Relaxed structures: BaHfV2O8

The amount of N in BaHfV2O8 was varied, by putting it in place of one O atom (3-fold site) in cells of 36 and 12 atoms. In each cell the atoms and the lattice relaxed.

BaHfV2O8 (P-3m1), relaxed in MS-PBEl (VASP):
{"group": "P-3m1", "cell": {"a": 5.658, "c": 7.372}, "sites": [["Ba", "1a", 0, 0, 0], ["Hf", "1b", 0, 0, 0.5], ["O", "2d", "1/3", "2/3", 0.0264], ["O", "6i", 0.1641, 0.3281, 0.3245], ["V", "2d", "1/3", "2/3", 0.2518]]}

BaHfV2O8 (P-3m1), relaxed in PBE0 (VASP):
{"group": "P-3m1", "cell": {"a": 5.6, "c": 7.302}, "sites": [["Ba", "1a", 0, 0, 0], ["Hf", "1b", 0, 0, 0.5], ["O", "2d", "1/3", "2/3", 0.0275], ["O", "6i", 0.1644, 0.3289, 0.3231], ["V", "2d", "1/3", "2/3", 0.251]]}

N substituting for O (3-fold site) in BaHfV2O8 (P-3m1), 4.17% N, spin-polarized, relaxed in PBEsol (our DFT code):
36
Lattice="2.8167 -4.8795 -7.2363 -5.5894 0.0051 -7.2229 2.8112 4.8805 -7.2391" pbc="T T T"
Hf 0.016 -0.012 -18.088
O 1.446 0.807 -16.843
O -1.311 0.883 -16.803
O 0.003 -1.571 -16.723
O 2.627 1.6 -14.589
Ba 0.115 0.205 -14.484
O -0.128 3.162 -14.312
V -2.749 -1.675 -12.706
V 2.808 -1.629 -12.681
V 0.037 3.238 -12.676
O 1.394 -0.769 -12.173
O 4.265 -0.811 -12.201
O -1.364 -0.735 -12.224
O -2.689 -3.325 -12.146
O 0.069 1.62 -12.108
O -1.35 4.054 -12.077
Hf 0.004 -0.025 -10.851
O -4.146 0.781 -9.663
O 1.439 0.797 -9.624
O 0.005 -1.575 -9.518
O -1.318 0.866 -9.546
O 2.753 3.311 -9.484
O 1.461 -4.038 -9.43
V -0.004 -3.23 -8.98
V -2.783 1.635 -9.035
V 2.821 1.641 -9.044
O -2.904 1.513 -7.4
O 2.763 1.526 -7.402
Ba -5.394 0.045 -7.212
Ba 0.197 0.179 -7.23
O 2.62 -1.737 -7.12
O -0.04 3.121 -7.082
O -1.304 -0.799 -5.009
N 1.432 -0.832 -4.834
O -0.044 1.642 -4.836
Hf -0.077 0.004 -3.586

N substituting for O (3-fold site) in BaHfV2O8 (P-3m1), 4.17% N, spin-polarized, relaxed in r2SCAN (our DFT code):
36
Lattice="2.829 -4.8869 -7.3144 -5.5982 0.0045 -7.2943 2.8202 4.8808 -7.3137" pbc="T T T"
Hf 0.036 -0.015 -18.261
O 1.444 0.794 -16.985
O -1.327 0.878 -17
O -0.008 -1.583 -16.905
O 2.718 1.622 -14.771
Ba 0.073 0.152 -14.629
O -0.08 3.206 -14.426
V -2.722 -1.691 -12.836
V 2.829 -1.63 -12.792
V 0.035 3.241 -12.787
O 1.407 -0.782 -12.291
O 4.269 -0.806 -12.291
O -1.361 -0.749 -12.33
O -2.677 -3.327 -12.25
O 0.08 1.612 -12.248
O -1.368 4.033 -12.188
Hf 0.025 -0.02 -10.971
O -4.169 0.776 -9.72
O 1.429 0.787 -9.701
O -1.338 0.878 -9.711
O 1.453 -4.038 -9.583
O -0.017 -1.583 -9.644
O 2.747 3.3 -9.604
V 0.002 -3.231 -9.093
V -2.783 1.632 -9.142
V 2.824 1.634 -9.146
O -2.791 1.513 -7.503
O 2.815 1.544 -7.505
Ba -5.484 0.037 -7.278
Ba 0.058 0.177 -7.313
O 2.766 -1.799 -7.182
O -0.003 3.155 -7.119
O -1.331 -0.796 -5.011
N 1.428 -0.834 -4.929
O -0.036 1.645 -4.88
Hf -0.057 0.005 -3.62

N substituting for O (3-fold site) in BaHfV2O8 (P-3m1), 4.17% N, spin-polarized, relaxed in HSE06 (our DFT code):
36
Lattice="2.8323 -4.8847 -7.3412 -5.6053 0.0084 -7.3239 2.8199 4.8803 -7.3431" pbc="T T T"
Hf 0.028 -0.018 -18.325
O 1.432 0.814 -17.054
O -1.352 0.856 -17.061
O 0.013 -1.587 -16.97
Ba 0.07 0.183 -14.683
Ba -2.645 -4.805 -14.648
O -2.775 -1.836 -14.494
O -0.077 3.209 -14.437
V -2.719 -1.69 -12.873
V 2.829 -1.627 -12.819
V 0.022 3.247 -12.815
O -1.363 -0.761 -12.375
O -2.715 -3.306 -12.269
O 1.419 -0.764 -12.34
O 4.268 -0.816 -12.328
O 0.053 1.622 -12.288
O -1.373 4.053 -12.239
Hf 0.027 -0.019 -11.014
O -4.184 0.803 -9.762
O -1.36 0.864 -9.769
O 0.001 -1.592 -9.696
O 1.416 0.811 -9.74
O 2.784 3.29 -9.651
O 1.437 -4.056 -9.634
V 0.003 -3.233 -9.152
V -2.787 1.628 -9.199
V 2.823 1.631 -9.194
O -2.778 1.492 -7.577
O 2.813 1.543 -7.571
O -0.093 -3.258 -7.534
Ba 0.028 0.218 -7.337
O -0.003 3.138 -7.1
O -1.348 -0.805 -5.01
N 1.429 -0.805 -4.995
O -0.053 1.657 -4.88
Hf -0.054 -0.001 -3.635

N substituting for O (3-fold site) in BaHfV2O8 (P-3m1), 4.17% N, spin-polarized, relaxed in PBE0 (our DFT code):
36
Lattice="2.832 -4.884 -7.3377 -5.6047 0.0086 -7.3206 2.8194 4.8798 -7.3398" pbc="T T T"
Hf 0.027 -0.017 -18.317
O -1.352 0.856 -17.053
O 0.012 -1.587 -16.961
O 1.432 0.814 -17.045
Ba 0.069 0.182 -14.677
Ba -2.643 -4.805 -14.641
O -2.774 -1.836 -14.49
O -0.077 3.21 -14.433
V -2.718 -1.69 -12.868
V 2.829 -1.627 -12.814
V 0.022 3.246 -12.81
O -1.362 -0.761 -12.37
O -2.714 -3.305 -12.264
O 1.419 -0.764 -12.335
O 4.268 -0.815 -12.324
O 0.053 1.622 -12.283
O -1.373 4.052 -12.234
Hf 0.028 -0.019 -11.009
O -4.183 0.803 -9.757
O -1.361 0.864 -9.764
O 0.001 -1.591 -9.69
O 1.416 0.811 -9.734
O 1.437 -4.055 -9.628
O 2.783 3.29 -9.645
V -2.787 1.629 -9.194
V 2.823 1.631 -9.188
V 0.002 -3.232 -9.146
O -2.777 1.491 -7.572
O 2.813 1.543 -7.566
O -0.094 -3.258 -7.528
Ba 0.025 0.218 -7.334
O -0.003 3.137 -7.099
O -1.348 -0.804 -5.009
N 1.429 -0.805 -4.993
O -0.053 1.657 -4.878
Hf -0.055 -0.001 -3.633

N substituting for O (3-fold site) in BaHfV2O8 (P-3m1), 12.5% N, spin-polarized, relaxed in PBEsol (our DFT code):
12
Lattice="5.5948 0.0478 -0.0005 -2.7561 4.8691 0.0005 -0.0006 0.0003 7.2786" pbc="T T T"
O -0.14 3.359 0.13
V 0.111 3.214 1.763
O 0.061 1.539 2.271
O 1.536 4.095 2.271
N -1.259 4.005 2.503
Hf 5.544 0.077 3.647
O 1.365 0.835 4.92
O 2.798 3.318 4.92
O 4.206 0.849 5.029
V 2.758 1.685 5.484
O 2.64 1.754 7.124
Ba -2.592 4.774 7.248

N substituting for O (3-fold site) in BaHfV2O8 (P-3m1), 12.5% N, spin-polarized, relaxed in r2SCAN (our DFT code):
12
Lattice="5.647 0.0091 -0.0312 -2.8156 4.895 0.0312 -0.0407 0.0235 7.3453" pbc="T T T"
Ba 5.497 0.096 -0.028
O 0.172 3.17 0.164
V 0.074 3.227 1.813
N -1.43 4.095 2.341
O -0.026 1.61 2.395
O 1.424 4.122 2.395
Hf 5.622 0.024 3.685
O 4.157 0.869 4.88
O 1.318 0.858 5.019
O 2.747 3.334 5.019
V 2.772 1.669 5.509
O 2.9 1.595 7.144

N substituting for O (3-fold site) in BaHfV2O8 (P-3m1), 12.5% N, spin-polarized, relaxed in MS-PBEl (VASP):
12
Lattice="5.6739 0.0399 -0.0397 -2.8024 4.9337 0.0397 -0.0518 0.0299 7.4483" pbc="T T T"
Ba -2.575 4.802 0.066
O -0.077 3.36 0.216
V 0.106 3.254 1.879
O 0.051 1.577 2.367
O 1.531 4.141 2.367
N -1.326 4.081 2.613
Hf 5.579 0.095 3.724
O 4.153 0.918 4.943
O 1.291 0.897 5.029
O 2.74 3.408 5.029
V 2.735 1.737 5.536
O 2.735 1.737 7.197
